Relaxed structures: Immm K2PtS2(011) on P63mc AlN(10-10)

3 cells of K2PtS2(011) on 4 of AlN(10-10), with [1-11] along [1-210]; the film is strained by +1.6% and −4.0% in the plane and +1.2% along its normal. The learned potential PET-MAD placed the film on the substrate, for up to three pairs of terminations. DFT then relaxed up to 6 Å on each side of the interface, with the rest of the substrate held and the rest of the film rigid, and the same atoms of each slab alone.

The interface (56 Al, 24 K, 56 N, 12 Pt and 24 S atoms), relaxed in r2SCAN+rVV10:
172
Lattice="-6.2031 0 0 -3.1016 -9.9436 0 0 0 53.76" pbc="T T F"
N -6.205 -6.856 7.118
N -3.103 -6.856 7.118
N -6.205 -1.884 7.118
N -3.103 -1.884 7.118
Al -6.206 -5.106 7.314
Al -3.104 -5.106 7.314
Al -6.206 -0.134 7.314
Al -3.104 -0.134 7.314
N -7.757 -9.339 7.947
N -4.655 -9.339 7.947
Al -7.755 -7.439 7.884
Al -4.653 -7.439 7.884
N -4.655 -4.367 7.947
N -1.553 -4.367 7.947
Al -4.653 -2.468 7.884
Al -1.552 -2.468 7.884
N -7.755 -6.879 9.758
N -4.654 -6.879 9.758
Al -7.755 -4.994 9.794
Al -4.654 -4.994 9.794
N -4.654 -1.907 9.758
N -1.552 -1.907 9.758
Al -4.654 -0.023 9.794
Al -1.552 -0.023 9.794
N -6.205 -9.357 10.644
N -3.103 -9.357 10.644
Al -6.204 -7.454 10.64
Al -3.103 -7.454 10.64
N -6.205 -4.386 10.644
N -3.103 -4.386 10.644
Al -6.204 -2.482 10.64
Al -3.103 -2.482 10.64
N -6.203 -6.878 12.438
N -3.102 -6.878 12.438
Al -6.203 -4.98 12.438
Al -3.102 -4.98 12.438
N -6.203 -1.906 12.438
N -3.102 -1.906 12.438
Al -6.203 -0.008 12.438
Al -3.102 -0.008 12.438
N -7.754 -9.364 13.334
N -4.652 -9.364 13.334
Al -7.754 -7.466 13.334
Al -4.652 -7.466 13.334
N -4.652 -4.392 13.334
N -1.551 -4.392 13.334
Al -4.652 -2.494 13.334
Al -1.551 -2.494 13.334
N -7.754 -6.878 15.124
N -4.652 -6.878 15.124
Al -7.754 -4.98 15.124
Al -4.652 -4.98 15.124
N -4.652 -1.906 15.124
N -1.551 -1.906 15.124
Al -4.652 -0.008 15.124
Al -1.551 -0.008 15.124
N -6.203 -9.364 16.02
N -3.102 -9.364 16.02
Al -6.203 -7.466 16.02
Al -3.102 -7.466 16.02
N -6.203 -4.392 16.02
N -3.102 -4.392 16.02
Al -6.203 -2.494 16.02
Al -3.102 -2.494 16.02
N -6.203 -6.878 17.811
N -3.102 -6.878 17.811
Al -6.203 -4.98 17.811
Al -3.102 -4.98 17.811
N -6.203 -1.906 17.811
N -3.102 -1.906 17.811
Al -6.203 -0.008 17.811
Al -3.102 -0.008 17.811
N -7.754 -9.364 18.706
N -4.652 -9.364 18.706
Al -7.754 -7.466 18.706
Al -4.652 -7.466 18.706
N -4.652 -4.392 18.706
N -1.551 -4.392 18.706
Al -4.652 -2.494 18.706
Al -1.551 -2.494 18.706
Al -7.746 -9.939 20.508
N -7.755 -6.882 20.509
N -4.653 -6.861 20.479
Al -4.652 -4.961 20.509
Al -1.555 -4.972 20.504
N -4.652 -1.897 20.498
N -1.542 -1.908 20.52
Al -1.556 -0.009 20.509
N -6.2 -9.367 21.401
N -3.102 -9.363 21.369
Al -6.173 -7.483 21.35
Al -3.133 -7.471 21.356
N -6.211 -4.385 21.375
N -3.098 -4.389 21.387
Al -6.176 -2.502 21.393
Al -3.117 -2.5 21.374
Al -3.118 -9.914 23.206
N -6.184 -6.862 23.159
N -3.124 -6.858 23.185
Al -6.204 -4.97 23.21
Al -3.118 -4.969 23.244
N -3.113 -1.879 23.195
Al -6.178 -9.921 23.298
N -6.16 -1.888 23.271
Al -7.75 -7.624 23.63
Al -1.561 -2.623 23.766
N -7.777 -9.337 24.032
N -4.622 -9.31 24.042
N -4.674 -4.412 23.981
N -1.551 -4.38 24.043
Al -4.665 -7.498 24.08
Al -4.585 -2.635 24.071
K -0.1 -0.313 26.314
S -4.926 -6.515 26.418
K -8.045 -7.141 26.566
K -6.905 -4.075 26.569
S -4.081 -2.796 26.577
S -6.352 -9.507 27.004
Pt -3.738 -4.876 27.749
Pt -4.798 -8.179 28.078
Pt -2.784 -1.525 28.08
S -3.33 -6.687 29.183
S -2.448 -3.572 29.201
S -1.454 -0.143 29.46
K -5.496 -2.543 29.7
K -7.629 -9.193 29.836
K -6.407 -5.92 29.836
K -4.156 -8.391 31.989
K -3.122 -5.076 31.989
K -2.088 -1.762 31.989
S -7.281 -7.47 32.472
S -6.248 -4.155 32.472
S -5.214 -0.84 32.472
Pt -6.888 -9.404 33.731
Pt -5.854 -6.089 33.731
Pt -4.82 -2.775 33.731
S -5.463 -8.024 34.99
S -4.429 -4.709 34.99
S -3.395 -1.395 34.99
K -2.383 -7.101 35.472
K -1.349 -3.786 35.472
K -0.316 -0.471 35.472
K -6.208 -9.601 37.677
K -5.174 -6.286 37.677
K -4.14 -2.972 37.677
S -3.13 -8.68 38.16
S -2.096 -5.365 38.16
S -1.062 -2.05 38.16
Pt -7.905 -7.299 39.42
Pt -6.872 -3.985 39.42
Pt -5.838 -0.67 39.42
S -7.514 -9.234 40.678
S -6.48 -5.919 40.678
S -5.447 -2.605 40.678
K -4.435 -8.31 41.16
K -3.401 -4.996 41.16
K -2.367 -1.681 41.16
K -7.242 -7.498 43.321
K -6.208 -4.184 43.321
K -5.174 -0.869 43.321
S -5.18 -9.907 43.835
S -4.146 -6.593 43.835
S -3.112 -3.278 43.835
Pt -3.733 -8.538 45.088
Pt -2.699 -5.224 45.088
Pt -1.665 -1.909 45.088
S -2.332 -7.155 46.355
S -1.299 -3.84 46.355
S -0.265 -0.526 46.355
K -6.55 -9.556 46.7
K -5.516 -6.242 46.7
K -4.482 -2.927 46.7

The strained slab of Immm K2PtS2(011) alone (24 K, 12 Pt and 24 S atoms), relaxed in r2SCAN+rVV10:
60
Lattice="-6.2031 0 0 -3.1016 -9.9436 0 0 0 33.6" pbc="T T F"
K -8.28 -7.136 6.687
K -7.242 -3.819 6.687
K -6.212 -0.507 6.685
S -6.279 -9.545 6.987
S -5.245 -6.23 6.988
S -4.209 -2.915 6.986
Pt -4.878 -8.16 8.265
Pt -3.844 -4.845 8.265
Pt -2.81 -1.531 8.264
S -3.435 -6.79 9.533
S -2.399 -3.476 9.531
S -1.366 -0.162 9.532
K -7.559 -9.201 10.039
K -6.527 -5.887 10.037
K -5.49 -2.573 10.038
K -4.17 -8.389 12.219
K -3.136 -5.074 12.219
K -2.102 -1.76 12.219
S -7.295 -7.467 12.702
S -6.261 -4.153 12.702
S -5.227 -0.838 12.702
Pt -6.901 -9.402 13.961
Pt -5.868 -6.087 13.961
Pt -4.834 -2.772 13.961
S -5.476 -8.022 15.22
S -4.442 -4.707 15.22
S -3.409 -1.393 15.22
K -2.397 -7.098 15.702
K -1.363 -3.784 15.702
K -0.329 -0.469 15.702
K -6.222 -9.599 17.907
K -5.188 -6.284 17.907
K -4.154 -2.97 17.907
S -3.144 -8.677 18.39
S -2.11 -5.363 18.39
S -1.076 -2.048 18.39
Pt -7.919 -7.297 19.65
Pt -6.885 -3.982 19.65
Pt -5.852 -0.668 19.65
S -7.528 -9.232 20.908
S -6.494 -5.917 20.908
S -5.46 -2.603 20.908
K -4.449 -8.308 21.39
K -3.415 -4.994 21.39
K -2.381 -1.679 21.39
K -7.255 -7.496 23.551
K -6.221 -4.182 23.551
K -5.188 -0.867 23.551
S -5.194 -9.905 24.065
S -4.16 -6.591 24.065
S -3.126 -3.276 24.065
Pt -3.747 -8.536 25.318
Pt -2.713 -5.222 25.318
Pt -1.679 -1.907 25.318
S -2.346 -7.153 26.585
S -1.312 -3.838 26.585
S -0.279 -0.524 26.585
K -6.563 -9.554 26.93
K -5.53 -6.24 26.93
K -4.496 -2.925 26.93
